Relaxed structures: Pnma Co2Si(001) on R-3m B6As(10-11)

3 cells of Co2Si(001) on 2 of B6As(10-11), with [1-10] along [1-210]; the film is strained by +4.3% and −3.2% in the plane and +0.3% along its normal. The learned potential PET-MAD placed the film on the substrate, for up to three pairs of terminations. DFT then relaxed up to 6 Å on each side of the interface, with the rest of the substrate held and the rest of the film rigid, and the same atoms of each slab alone.

The interface (16 As, 96 B, 48 Co and 24 Si atoms), relaxed in r2SCAN+rVV10:
184
Lattice="-3.5378 5.0061 0 -7.0838 -5.0061 0 0 0 46.08" pbc="T T F"
As -6.36 -0.746 6.731
As -4.587 4.26 6.731
B -7.251 2.381 7.595
B -1.94 2.381 7.595
B -8.611 1.417 7.678
B -3.3 1.417 7.678
B -5.266 -1.924 8.009
B -7.105 0.684 8.01
B -1.794 0.684 8.01
B -3.493 3.082 8.009
B -7.905 -3.062 8.879
B -9.067 -1.422 8.878
B -3.756 -1.422 8.878
B -6.132 1.944 8.879
B -6.189 -3.205 8.962
B -8.625 0.242 8.964
B -3.314 0.242 8.964
B -4.416 1.801 8.962
B -5.207 -1.964 9.777
B -7.126 0.757 9.777
B -1.815 0.757 9.777
B -3.434 3.042 9.777
B -3.649 -2.576 10.238
B -1.876 2.43 10.238
B -5.094 -3.599 10.462
B -3.321 1.407 10.462
As -6.187 -0.618 10.864
As -0.876 -0.618 10.864
As -7.966 -1.876 11.822
As -2.655 -1.876 11.822
B -5.508 -3.893 12.182
B -3.735 1.113 12.182
B -6.973 -4.928 12.436
B -5.2 0.078 12.436
B -7.01 -3.26 12.894
B -8.951 -0.513 12.894
B -3.641 -0.513 12.894
B -5.237 1.746 12.894
B -5.508 -2.73 13.684
B -7.95 0.725 13.684
B -2.639 0.725 13.684
B -3.735 2.276 13.684
B -5.105 -1.017 13.832
B -6.201 0.533 13.832
B -0.89 0.533 13.832
B -3.332 3.989 13.832
B -6.973 -3.234 14.622
B -8.914 -0.487 14.622
B -3.604 -0.487 14.622
B -5.2 1.772 14.622
B -5.414 -3.826 15.08
B -3.641 1.18 15.08
B -6.878 -4.861 15.334
B -5.105 0.145 15.334
As -7.958 -1.871 15.694
As -2.648 -1.871 15.694
As -4.428 -3.129 16.669
As -2.655 1.877 16.669
B -5.508 -0.14 17.029
B -0.198 -0.14 17.029
B -6.973 -1.175 17.282
B -1.662 -1.175 17.282
B -5.414 -1.766 17.741
B -7.01 0.493 17.741
B -1.699 0.493 17.741
B -3.641 3.24 17.741
B -7.281 -3.983 18.531
B -9.723 -0.528 18.531
B -4.412 -0.528 18.531
B -5.508 1.023 18.531
B -6.878 -2.27 18.679
B -7.974 -0.719 18.679
B -2.663 -0.719 18.679
B -5.105 2.736 18.679
B -5.377 -1.74 19.469
B -6.973 0.519 19.469
B -1.662 0.519 19.469
B -3.604 3.266 19.469
B -5.414 -0.073 19.927
B -0.103 -0.073 19.927
B -6.878 -1.108 20.18
B -1.567 -1.108 20.18
As -7.953 1.883 20.531
As -2.647 1.884 20.531
As -9.714 0.604 21.508
As -4.432 0.644 21.511
B -7.277 -1.402 21.877
B -1.97 -1.389 21.884
B -8.731 -2.452 22.114
B -3.447 -2.405 22.11
B -7.153 -3.027 22.544
B -8.779 -0.789 22.607
B -3.473 -0.723 22.588
B -5.43 1.992 22.594
B -6.178 -1.781 23.377
B -7.279 -0.262 23.395
B -1.946 -0.252 23.373
B -4.412 3.198 23.413
B -4.451 -1.938 23.479
B -1.526 1.418 23.463
B -6.912 1.485 23.49
B -2.668 2.966 23.512
B -7.073 -3.067 24.254
B -8.72 -0.838 24.338
B -3.445 -0.698 24.311
B -5.424 2.037 24.319
B -7.197 -1.431 24.831
B -8.635 -2.545 24.9
B -3.397 -2.307 24.884
B -1.851 -1.274 24.866
As -9.733 0.512 25.39
As -5.041 0.51 25.576
Co -3.294 -0.639 26.369
Co -7.176 -0.16 26.438
Co -0.773 -0.402 26.509
Si -7.374 -2.323 26.91
Si -7.377 2.248 26.878
Si -3.893 2.556 26.943
Co -2.066 1.378 27.35
Co -5.718 -3.868 27.509
Co -5.518 1.154 27.712
Co -5.485 -1.391 27.981
Co -9.163 -1.292 28.062
Co -2.084 -1.454 28.249
Si -3.75 -0.075 28.73
Si -7.34 -0.179 28.786
Si -0.326 -0.099 28.794
Co -7.343 -2.769 29.115
Co -7.392 2.094 29.147
Co -3.788 2.176 29.169
Co -5.555 0.43 30.018
Co -9.144 0.492 30.004
Co -2.033 0.559 30.013
Si -5.572 -2.178 30.317
Si -2.031 2.849 30.325
Si -5.589 2.697 30.383
Co -7.351 -0.959 31.083
Co -3.773 -0.959 31.056
Co -3.833 4.054 31.071
Co -7.341 -3.453 31.551
Co -7.353 1.534 31.551
Co -3.797 1.545 31.566
Si -9.114 0.295 32.298
Si -5.574 0.295 32.298
Si -2.033 0.295 32.298
Co -9.115 -2.01 32.609
Co -5.575 -2.01 32.609
Co -5.572 2.996 32.609
Co -7.344 -0.331 33.511
Co -3.804 -0.331 33.511
Co -3.801 4.675 33.511
Si -7.345 -2.638 33.822
Si -3.805 -2.638 33.822
Si -3.802 2.369 33.822
Co -5.576 -3.874 34.557
Co -5.573 1.132 34.557
Co -2.033 1.132 34.557
Co -9.115 -1.367 35.016
Co -5.574 -1.367 35.016
Co -2.034 -1.367 35.016
Si -7.344 -0.157 35.796
Si -3.804 -0.157 35.796
Si -0.263 -0.157 35.796
Co -7.348 -2.85 36.101
Co -7.345 2.156 36.101
Co -3.805 2.156 36.101
Co -9.116 0.496 36.953
Co -5.576 0.496 36.953
Co -2.035 0.496 36.953
Si -5.577 -2.134 37.227
Si -5.575 2.872 37.227
Si -2.034 2.872 37.227
Co -7.349 -0.926 38.112
Co -3.808 -0.926 38.112
Co -3.805 4.08 38.112
Co -7.349 -3.46 38.483
Co -7.346 1.546 38.483
Co -3.806 1.546 38.483
Si -9.118 0.226 39.238
Si -5.577 0.226 39.238
Si -2.037 0.226 39.238
Co -5.578 -2.144 39.42
Co -5.575 2.862 39.42
Co -2.035 2.862 39.42

The strained slab of Pnma Co2Si(001) alone (48 Co and 24 Si atoms), relaxed in r2SCAN+rVV10:
72
Lattice="-3.5378 5.0061 0 -7.0838 -5.0061 0 0 0 25.92" pbc="T T F"
Co -7.313 -0.281 6.553
Co -3.773 -0.282 6.553
Co -3.77 4.724 6.553
Si -7.315 -2.664 6.737
Si -3.774 -2.664 6.737
Si -3.771 2.342 6.737
Co -9.083 1.077 7.539
Co -5.542 1.077 7.539
Co -2.001 1.077 7.539
Co -9.085 -1.473 7.841
Co -5.544 -1.473 7.841
Co -5.542 3.533 7.841
Si -7.313 -0.229 8.755
Si -3.773 -0.229 8.755
Si -3.77 4.777 8.755
Co -7.316 -2.859 9.039
Co -7.313 2.147 9.039
Co -3.772 2.147 9.039
Co -9.083 0.504 9.924
Co -5.542 0.504 9.924
Co -2.002 0.504 9.924
Si -5.544 -2.188 10.204
Si -5.542 2.818 10.204
Si -2.001 2.818 10.204
Co -7.313 -0.967 10.989
Co -3.773 -0.967 10.989
Co -3.77 4.039 10.989
Co -7.315 -3.463 11.457
Co -7.312 1.543 11.457
Co -3.772 1.543 11.457
Si -9.084 0.283 12.199
Si -5.543 0.283 12.199
Si -2.002 0.283 12.199
Co -9.085 -2.022 12.51
Co -5.544 -2.022 12.51
Co -5.542 2.984 12.51
Co -7.314 -0.343 13.412
Co -3.773 -0.343 13.412
Co -3.77 4.663 13.412
Si -7.315 -2.649 13.722
Si -3.774 -2.65 13.722
Si -3.771 2.357 13.722
Co -5.545 -3.886 14.457
Co -5.543 1.12 14.457
Co -2.002 1.12 14.457
Co -9.084 -1.379 14.916
Co -5.544 -1.379 14.916
Co -2.003 -1.379 14.916
Si -7.314 -0.169 15.697
Si -3.773 -0.169 15.697
Si -3.771 4.837 15.697
Co -7.317 -2.862 16.002
Co -7.314 2.144 16.002
Co -3.774 2.144 16.002
Co -9.085 0.484 16.854
Co -5.545 0.484 16.854
Co -2.005 0.484 16.854
Si -9.087 -2.146 17.127
Si -5.547 -2.146 17.127
Si -5.544 2.86 17.127
Co -7.318 -0.938 18.013
Co -3.777 -0.938 18.013
Co -3.775 4.068 18.013
Co -7.318 -3.472 18.383
Co -7.316 1.534 18.383
Co -3.775 1.534 18.383
Si -9.087 0.214 19.139
Si -5.547 0.214 19.139
Si -2.006 0.214 19.139
Co -9.088 -2.156 19.32
Co -5.547 -2.156 19.32
Co -5.544 2.85 19.32
